Relaxed structures: CH on HfNBr

In the stack, the two sheets are strained by up to about 3% to share a cell.

The stack (Br8C18H18Hf8N8), relaxed in r2SCAN+rVV10:
60
Lattice="7.3937 0 0 -3.6969 6.4032 0 0 0 25.9403" pbc="T T F"
Br 1.848 1.067 7.061
Br 5.545 1.067 7.061
Br 0 4.269 7.061
Br 3.697 4.269 7.061
Hf 0 0 9.005
Hf 3.697 0 9.005
Hf -1.848 3.202 9.005
Hf 1.848 3.202 9.005
N 0 2.135 9.41
N 3.697 2.134 9.41
N -1.848 5.336 9.41
N 1.848 5.336 9.41
N 0 0 11.118
N 3.697 0 11.118
N -1.848 3.202 11.119
N 1.848 3.201 11.118
Hf 0 2.134 11.522
Hf 3.697 2.134 11.522
Hf -1.848 5.336 11.522
Hf 1.848 5.336 11.522
Br 1.847 1.067 13.466
Br 5.546 1.065 13.464
Br 0.001 4.27 13.466
Br 3.695 4.271 13.464
H 0.308 1.594 16.261
H 2.778 1.595 16.265
H 5.237 1.597 16.269
H -0.926 3.725 16.265
H 1.544 3.726 16.261
H 4.009 3.724 16.269
H -2.155 5.86 16.261
H 0.31 5.864 16.261
H 2.775 5.862 16.261
C 0.31 1.593 17.369
C 2.775 1.593 17.372
C 5.239 1.594 17.375
C -0.923 3.727 17.371
C 1.543 3.727 17.368
C 4.007 3.727 17.375
C -2.155 5.861 17.368
C 0.31 5.862 17.368
C 2.775 5.862 17.368
C 0.31 0.17 17.836
C 2.775 0.17 17.837
C 5.239 0.17 17.838
C -0.922 2.304 17.84
C 1.542 2.304 17.837
C 4.007 2.304 17.843
C -2.155 4.439 17.84
C 0.31 4.439 17.836
C 2.774 4.439 17.838
H 0.31 0.17 18.943
H 2.775 0.169 18.944
H 5.239 0.168 18.944
H -0.92 2.304 18.946
H 1.541 2.305 18.944
H 4.006 2.304 18.949
H -2.154 4.441 18.946
H 0.311 4.439 18.943
H 2.773 4.44 18.944
